Relaxed structures: Hf2CN4

A uniaxial stress strained Hf2CN4 along [0001]. Positive strain is tensile. Indices refer to the conventional cell of the ordered crystal (P-3m1). The atoms and the rest of the lattice relaxed, so that the only stress is the imposed one.

Hf2CN4 (P-3m1), relaxed in HSE06 (VASP):
{"group": "P-3m1", "cell": {"a": 3.504, "c": 7.998}, "sites": [["C", "1a", 0, 0, 0], ["Hf", "2d", "1/3", "2/3", 0.3367], ["N", "2c", 0, 0, 0.153], ["N", "2d", "1/3", "2/3", 0.6055]]}

Hf2CN4 (P-3m1), relaxed in vdW-DF-cx (SIESTA):
{"group": "P-3m1", "cell": {"a": 3.505, "c": 8.048}, "sites": [["C", "1a", 0, 0, 0], ["Hf", "2d", "1/3", "2/3", 0.3356], ["N", "2c", 0, 0, 0.1557], ["N", "2d", "1/3", "2/3", 0.6051]]}

Hf2CN4 (P-3m1), -2% uniaxial strain along [0001], relaxed in HSE06 (VASP):
{"group": "P-3m1", "cell": {"a": 3.525, "c": 7.838}, "sites": [["C", "1a", 0, 0, 0], ["Hf", "2d", "1/3", "2/3", 0.3368], ["N", "2c", 0, 0, 0.1557], ["N", "2d", "1/3", "2/3", 0.6066]]}

Hf2CN4 (P-3m1), -2% uniaxial strain along [0001], relaxed in PBEsol (Quantum ESPRESSO):
{"group": "P-3m1", "cell": {"a": 3.528, "c": 7.842}, "sites": [["C", "1a", 0, 0, 0], ["Hf", "2d", "1/3", "2/3", 0.3358], ["N", "2c", 0, 0, 0.1569], ["N", "2d", "1/3", "2/3", 0.6069]]}

Hf2CN4 (P-3m1), -2% uniaxial strain along [0001], relaxed in r2SCAN (VASP):
{"group": "P-3m1", "cell": {"a": 3.525, "c": 7.865}, "sites": [["C", "1a", 0, 0, 0], ["Hf", "2d", "1/3", "2/3", 0.3363], ["N", "2c", 0, 0, 0.1558], ["N", "2d", "1/3", "2/3", 0.6066]]}

Hf2CN4 (P-3m1), -2% uniaxial strain along [0001], relaxed in LDA (GPAW):
{"group": "P-3m1", "cell": {"a": 3.493, "c": 7.77}, "sites": [["C", "1a", 0, 0, 0], ["Hf", "2d", "1/3", "2/3", 0.3353], ["N", "2c", 0, 0, 0.1574], ["N", "2d", "1/3", "2/3", 0.6068]]}

Hf2CN4 (P-3m1), -2% uniaxial strain along [0001], relaxed in vdW-DF-cx (SIESTA):
{"group": "P-3m1", "cell": {"a": 3.526, "c": 7.887}, "sites": [["C", "1a", 0, 0, 0], ["Hf", "2d", "1/3", "2/3", 0.3358], ["N", "2c", 0, 0, 0.1585], ["N", "2d", "1/3", "2/3", 0.6065]]}

Hf2CN4 (P-3m1), -1% uniaxial strain along [0001], relaxed in HSE06 (VASP):
{"group": "P-3m1", "cell": {"a": 3.514, "c": 7.918}, "sites": [["C", "1a", 0, 0, 0], ["Hf", "2d", "1/3", "2/3", 0.3368], ["N", "2c", 0, 0, 0.1543], ["N", "2d", "1/3", "2/3", 0.606]]}

Hf2CN4 (P-3m1), -1% uniaxial strain along [0001], relaxed in PBEsol (Quantum ESPRESSO):
{"group": "P-3m1", "cell": {"a": 3.517, "c": 7.922}, "sites": [["C", "1a", 0, 0, 0], ["Hf", "2d", "1/3", "2/3", 0.3358], ["N", "2c", 0, 0, 0.1555], ["N", "2d", "1/3", "2/3", 0.6062]]}

Hf2CN4 (P-3m1), -1% uniaxial strain along [0001], relaxed in r2SCAN (VASP):
{"group": "P-3m1", "cell": {"a": 3.514, "c": 7.945}, "sites": [["C", "1a", 0, 0, 0], ["Hf", "2d", "1/3", "2/3", 0.3362], ["N", "2c", 0, 0, 0.1544], ["N", "2d", "1/3", "2/3", 0.606]]}

Hf2CN4 (P-3m1), -1% uniaxial strain along [0001], relaxed in LDA (GPAW):
{"group": "P-3m1", "cell": {"a": 3.482, "c": 7.849}, "sites": [["C", "1a", 0, 0, 0], ["Hf", "2d", "1/3", "2/3", 0.3352], ["N", "2c", 0, 0, 0.156], ["N", "2d", "1/3", "2/3", 0.6061]]}

Hf2CN4 (P-3m1), -1% uniaxial strain along [0001], relaxed in vdW-DF-cx (SIESTA):
{"group": "P-3m1", "cell": {"a": 3.515, "c": 7.967}, "sites": [["C", "1a", 0, 0, 0], ["Hf", "2d", "1/3", "2/3", 0.3358], ["N", "2c", 0, 0, 0.1571], ["N", "2d", "1/3", "2/3", 0.6057]]}

Hf2CN4 (P-3m1), +1% uniaxial strain along [0001], relaxed in HSE06 (VASP):
{"group": "P-3m1", "cell": {"a": 3.494, "c": 8.078}, "sites": [["C", "1a", 0, 0, 0], ["Hf", "2d", "1/3", "2/3", 0.3366], ["N", "2c", 0, 0, 0.1516], ["N", "2d", "1/3", "2/3", 0.605]]}

Hf2CN4 (P-3m1), +1% uniaxial strain along [0001], relaxed in PBEsol (Quantum ESPRESSO):
{"group": "P-3m1", "cell": {"a": 3.497, "c": 8.082}, "sites": [["C", "1a", 0, 0, 0], ["Hf", "2d", "1/3", "2/3", 0.3356], ["N", "2c", 0, 0, 0.1528], ["N", "2d", "1/3", "2/3", 0.6051]]}

Hf2CN4 (P-3m1), +1% uniaxial strain along [0001], relaxed in r2SCAN (VASP):
{"group": "P-3m1", "cell": {"a": 3.494, "c": 8.106}, "sites": [["C", "1a", 0, 0, 0], ["Hf", "2d", "1/3", "2/3", 0.3359], ["N", "2c", 0, 0, 0.1517], ["N", "2d", "1/3", "2/3", 0.6051]]}

Hf2CN4 (P-3m1), +1% uniaxial strain along [0001], relaxed in LDA (GPAW):
{"group": "P-3m1", "cell": {"a": 3.462, "c": 8.008}, "sites": [["C", "1a", 0, 0, 0], ["Hf", "2d", "1/3", "2/3", 0.335], ["N", "2c", 0, 0, 0.1533], ["N", "2d", "1/3", "2/3", 0.6048]]}

Hf2CN4 (P-3m1), +1% uniaxial strain along [0001], relaxed in vdW-DF-cx (SIESTA):
{"group": "P-3m1", "cell": {"a": 3.495, "c": 8.128}, "sites": [["C", "1a", 0, 0, 0], ["Hf", "2d", "1/3", "2/3", 0.3355], ["N", "2c", 0, 0, 0.1544], ["N", "2d", "1/3", "2/3", 0.6046]]}

Hf2CN4 (P-3m1), +2% uniaxial strain along [0001], relaxed in HSE06 (VASP):
{"group": "P-3m1", "cell": {"a": 3.485, "c": 8.158}, "sites": [["C", "1a", 0, 0, 0], ["Hf", "2d", "1/3", "2/3", 0.3364], ["N", "2c", 0, 0, 0.1503], ["N", "2d", "1/3", "2/3", 0.6046]]}

Hf2CN4 (P-3m1), +2% uniaxial strain along [0001], relaxed in PBEsol (Quantum ESPRESSO):
{"group": "P-3m1", "cell": {"a": 3.487, "c": 8.162}, "sites": [["C", "1a", 0, 0, 0], ["Hf", "2d", "1/3", "2/3", 0.3354], ["N", "2c", 0, 0, 0.1515], ["N", "2d", "1/3", "2/3", 0.6046]]}

Hf2CN4 (P-3m1), +2% uniaxial strain along [0001], relaxed in r2SCAN (VASP):
{"group": "P-3m1", "cell": {"a": 3.485, "c": 8.186}, "sites": [["C", "1a", 0, 0, 0], ["Hf", "2d", "1/3", "2/3", 0.3357], ["N", "2c", 0, 0, 0.1504], ["N", "2d", "1/3", "2/3", 0.6048]]}

Hf2CN4 (P-3m1), +2% uniaxial strain along [0001], relaxed in LDA (GPAW):
{"group": "P-3m1", "cell": {"a": 3.452, "c": 8.087}, "sites": [["C", "1a", 0, 0, 0], ["Hf", "2d", "1/3", "2/3", 0.3348], ["N", "2c", 0, 0, 0.152], ["N", "2d", "1/3", "2/3", 0.6043]]}

Hf2CN4 (P-3m1), +2% uniaxial strain along [0001], relaxed in vdW-DF-cx (SIESTA):
{"group": "P-3m1", "cell": {"a": 3.485, "c": 8.209}, "sites": [["C", "1a", 0, 0, 0], ["Hf", "2d", "1/3", "2/3", 0.3352], ["N", "2c", 0, 0, 0.1531], ["N", "2d", "1/3", "2/3", 0.6041]]}

Hf2CN4 (P-3m1), +2% uniaxial strain along [0001], other dimensions held, relaxed in HSE06 (VASP):
{"group": "P-3m1", "cell": {"a": 3.504, "c": 8.158}, "sites": [["C", "1a", 0, 0, 0], ["Hf", "2d", "1/3", "2/3", 0.337], ["N", "2c", 0, 0, 0.1504], ["N", "2d", "1/3", "2/3", 0.6047]]}

Hf2CN4 (P-3m1), +2% uniaxial strain along [0001], other dimensions held, relaxed in PBEsol (Quantum ESPRESSO):
{"group": "P-3m1", "cell": {"a": 3.507, "c": 8.162}, "sites": [["C", "1a", 0, 0, 0], ["Hf", "2d", "1/3", "2/3", 0.3361], ["N", "2c", 0, 0, 0.1516], ["N", "2d", "1/3", "2/3", 0.6048]]}

Hf2CN4 (P-3m1), +2% uniaxial strain along [0001], other dimensions held, relaxed in r2SCAN (VASP):
{"group": "P-3m1", "cell": {"a": 3.504, "c": 8.186}, "sites": [["C", "1a", 0, 0, 0], ["Hf", "2d", "1/3", "2/3", 0.3364], ["N", "2c", 0, 0, 0.1505], ["N", "2d", "1/3", "2/3", 0.6049]]}

Hf2CN4 (P-3m1), +2% uniaxial strain along [0001], other dimensions held, relaxed in LDA (GPAW):
{"group": "P-3m1", "cell": {"a": 3.472, "c": 8.087}, "sites": [["C", "1a", 0, 0, 0], ["Hf", "2d", "1/3", "2/3", 0.3355], ["N", "2c", 0, 0, 0.1521], ["N", "2d", "1/3", "2/3", 0.6045]]}

Hf2CN4 (P-3m1), +2% uniaxial strain along [0001], other dimensions held, relaxed in vdW-DF-cx (SIESTA):
{"group": "P-3m1", "cell": {"a": 3.505, "c": 8.209}, "sites": [["C", "1a", 0, 0, 0], ["Hf", "2d", "1/3", "2/3", 0.3358], ["N", "2c", 0, 0, 0.1532], ["N", "2d", "1/3", "2/3", 0.6044]]}
